Relaxed structures from a DFT study of SiBr2 adsorbed on Si-terminated hexagonal MoSi2(10-11)

They can include metastable forms and reference structures, such as a clean host or a free molecule. Learned potentials proposed many of the starting structures, and made any amorphous part.

A slab (Br2Mo18Si43), relaxed in rev-vdW-DF2 with the first 27 atoms held:
63
Lattice="10.3614 0 0 -1.1248 10.3002 0 0 0 22.5" pbc="T T F"
Si 4.466 0.665 6
Si 9.451 2.389 6.018
Si 7.545 4.098 6
Si 2.169 5.822 6.018
Si 0.262 7.532 6
Si 5.248 9.255 6.018
Si 1.502 1.751 6.596
Si 4.58 5.184 6.596
Si 7.659 8.617 6.596
Si 7.383 1.099 7.139
Mo 5.476 2.832 7.148
Si 0.1 4.532 7.139
Mo 8.555 6.265 7.148
Si 3.179 7.965 7.139
Mo 1.273 9.699 7.148
Mo 9.818 0.487 7.717
Mo 2.536 3.92 7.717
Mo 5.614 7.354 7.717
Si 3.408 1.566 8.296
Mo 8.417 3.292 8.287
Si 6.487 4.999 8.296
Mo 1.134 6.726 8.287
Si -0.796 8.433 8.296
Mo 4.213 10.159 8.287
Si 0.491 2.657 8.839
Si 3.57 6.09 8.839
Si 6.649 9.524 8.839
Si 1.407 0.355 9.345
Si 6.363 2.104 9.417
Si 4.477 3.803 9.36
Si 9.417 5.553 9.432
Si 7.542 7.236 9.397
Si 2.17 8.958 9.412
Si 1.456 4.912 10.039
Si 8.741 1.49 10.095
Si 4.567 8.33 10.064
Mo 2.328 2.558 10.508
Mo 5.452 5.966 10.516
Mo 8.506 9.445 10.478
Si 4.277 0.814 10.561
Si 0.074 7.694 10.595
Si 7.35 4.258 10.667
Mo 9.801 3.63 11.117
Mo 2.513 7.064 11.139
Mo 6.719 0.163 11.165
Mo 5.204 3.029 11.608
Mo 1.085 9.892 11.594
Si 0.365 1.203 11.686
Mo 8.414 6.528 11.661
Si 3.298 4.711 11.758
Si 6.431 8.101 11.809
Si 0.468 5.824 12.236
Si 3.476 9.295 12.238
Si 7.506 2.328 12.286
Si 3.209 1.696 12.824
Si 4.459 6.976 12.834
Si -0.933 8.661 12.821
Si 1.462 3.477 12.885
Si 7.579 10.246 12.864
Si 5.57 4.959 13.021
Si 9.531 2.321 13.448
Br 7.595 5.619 14.108
Br 9.593 2.579 15.685

A slab (Br2Mo18Si43), relaxed in rev-vdW-DF2 with the first 27 atoms held:
63
Lattice="10.3614 0 0 -1.1248 10.3002 0 0 0 22.5" pbc="T T F"
Si 4.466 0.665 6
Si 9.451 2.389 6.018
Si 7.545 4.098 6
Si 2.169 5.822 6.018
Si 0.262 7.532 6
Si 5.248 9.255 6.018
Si 1.502 1.751 6.596
Si 4.58 5.184 6.596
Si 7.659 8.617 6.596
Si 7.383 1.099 7.139
Mo 5.476 2.832 7.148
Si 0.1 4.532 7.139
Mo 8.555 6.265 7.148
Si 3.179 7.965 7.139
Mo 1.273 9.699 7.148
Mo 9.818 0.487 7.717
Mo 2.536 3.92 7.717
Mo 5.614 7.354 7.717
Si 3.408 1.566 8.296
Mo 8.417 3.292 8.287
Si 6.487 4.999 8.296
Mo 1.134 6.726 8.287
Si -0.796 8.433 8.296
Mo 4.213 10.159 8.287
Si 0.491 2.657 8.839
Si 3.57 6.09 8.839
Si 6.649 9.524 8.839
Si 1.385 0.374 9.344
Si 6.37 2.103 9.428
Si 4.469 3.807 9.375
Si 9.447 5.525 9.425
Si 7.548 7.24 9.365
Si 2.155 8.963 9.44
Si 8.778 1.477 10.077
Si 1.501 4.911 10.098
Si 4.563 8.349 10.085
Mo 2.35 2.542 10.465
Mo 5.388 5.993 10.501
Mo 8.543 9.419 10.488
Si 4.29 0.847 10.564
Si 7.349 4.271 10.57
Si 0.04 7.647 10.577
Mo 6.744 0.196 11.189
Mo 9.791 3.619 11.169
Mo 2.465 7.077 11.266
Mo 5.258 3.049 11.608
Mo 8.309 6.474 11.578
Mo 1.086 9.942 11.612
Si 0.323 1.295 11.818
Si 6.433 8.113 11.847
Si 3.379 4.708 11.882
Si 7.66 2.454 12.237
Si 3.56 9.362 12.231
Si 0.271 5.737 12.436
Si 8.836 0.071 12.846
Si 3.228 1.758 12.828
Si 1.496 3.423 12.81
Si 6.318 5.144 12.825
Si 4.584 6.888 12.912
Si 9.174 8.479 12.867
Si 1.445 8.195 13.311
Br 0.192 5.666 14.803
Br 2.24 8.569 15.388

A slab (Br2Mo18Si43), relaxed in rev-vdW-DF2 with the first 27 atoms held:
63
Lattice="10.3614 0 0 -1.1248 10.3002 0 0 0 22.5" pbc="T T F"
Si 4.466 0.665 6
Si 9.451 2.389 6.018
Si 7.545 4.098 6
Si 2.169 5.822 6.018
Si 0.262 7.532 6
Si 5.248 9.255 6.018
Si 1.502 1.751 6.596
Si 4.58 5.184 6.596
Si 7.659 8.617 6.596
Si 7.383 1.099 7.139
Mo 5.476 2.832 7.148
Si 0.1 4.532 7.139
Mo 8.555 6.265 7.148
Si 3.179 7.965 7.139
Mo 1.273 9.699 7.148
Mo 9.818 0.487 7.717
Mo 2.536 3.92 7.717
Mo 5.614 7.354 7.717
Si 3.408 1.566 8.296
Mo 8.417 3.292 8.287
Si 6.487 4.999 8.296
Mo 1.134 6.726 8.287
Si -0.796 8.433 8.296
Mo 4.213 10.159 8.287
Si 0.491 2.657 8.839
Si 3.57 6.09 8.839
Si 6.649 9.524 8.839
Si 1.393 0.369 9.372
Si 6.365 2.095 9.421
Si 4.462 3.818 9.363
Si 9.439 5.537 9.425
Si 7.545 7.239 9.372
Si 2.167 8.969 9.419
Si 8.765 1.479 10.057
Si 1.483 4.906 10.081
Si 4.564 8.343 10.078
Mo 2.366 2.545 10.517
Mo 5.422 5.993 10.472
Mo 8.499 9.428 10.483
Si 4.26 0.851 10.643
Si 7.343 4.273 10.599
Si 0.059 7.688 10.571
Mo 6.702 0.192 11.134
Mo 9.772 3.626 11.142
Mo 2.492 7.054 11.176
Mo 8.332 6.495 11.609
Mo 1.026 9.878 11.602
Mo 5.297 3.089 11.651
Si 0.264 1.274 11.845
Si 3.381 4.71 11.845
Si 6.469 8.158 11.848
Si 7.701 2.367 12.213
Si 0.357 5.854 12.242
Si 3.443 9.237 12.212
Si 1.383 3.516 12.798
Si 6.308 5.238 12.838
Si 4.566 6.902 12.823
Si 9.352 8.594 12.825
Si 8.738 0.032 12.859
Si 2.658 1.54 13.027
Si 4.696 2.421 13.989
Br 5.623 0.666 15.129
Br 4.188 3.851 15.665

A slab (Br2Mo18Si43), relaxed in rev-vdW-DF2 with the first 27 atoms held:
63
Lattice="10.3614 0 0 -1.1248 10.3002 0 0 0 22.5" pbc="T T F"
Si 4.466 0.665 6
Si 9.451 2.389 6.018
Si 7.545 4.098 6
Si 2.169 5.822 6.018
Si 0.262 7.532 6
Si 5.248 9.255 6.018
Si 1.502 1.751 6.596
Si 4.58 5.184 6.596
Si 7.659 8.617 6.596
Si 7.383 1.099 7.139
Mo 5.476 2.832 7.148
Si 0.1 4.532 7.139
Mo 8.555 6.265 7.148
Si 3.179 7.965 7.139
Mo 1.273 9.699 7.148
Mo 9.818 0.487 7.717
Mo 2.536 3.92 7.717
Mo 5.614 7.354 7.717
Si 3.408 1.566 8.296
Mo 8.417 3.292 8.287
Si 6.487 4.999 8.296
Mo 1.134 6.726 8.287
Si -0.796 8.433 8.296
Mo 4.213 10.159 8.287
Si 0.491 2.657 8.839
Si 3.57 6.09 8.839
Si 6.649 9.524 8.839
Si 1.395 0.369 9.372
Si 6.366 2.104 9.419
Si 4.473 3.806 9.37
Si 9.46 5.53 9.421
Si 7.53 7.234 9.361
Si 2.154 8.962 9.426
Si 8.773 1.464 10.074
Si 1.504 4.904 10.057
Si 4.557 8.343 10.076
Mo 2.346 2.553 10.478
Mo 5.433 5.989 10.483
Mo 8.507 9.395 10.52
Si 4.277 0.836 10.578
Si 7.363 4.271 10.577
Si 0.065 7.699 10.633
Mo 6.696 0.203 11.168
Mo 9.786 3.615 11.168
Mo 2.504 7.048 11.171
Mo 5.265 3.048 11.608
Mo 1.072 9.934 11.61
Mo 8.318 6.476 11.652
Si 0.334 1.295 11.826
Si 3.382 4.698 11.841
Si 6.434 8.156 11.821
Si 7.67 2.42 12.228
Si 0.401 5.76 12.215
Si 3.456 9.275 12.231
Si 8.687 0.098 12.805
Si 3.252 1.741 12.821
Si 6.201 5.128 12.821
Si 4.58 6.91 12.839
Si 1.506 3.437 12.853
Si -0.912 8.935 12.933
Si 8.592 6.927 14.029
Br 0.064 6.094 15.173
Br 7.236 7.487 15.735
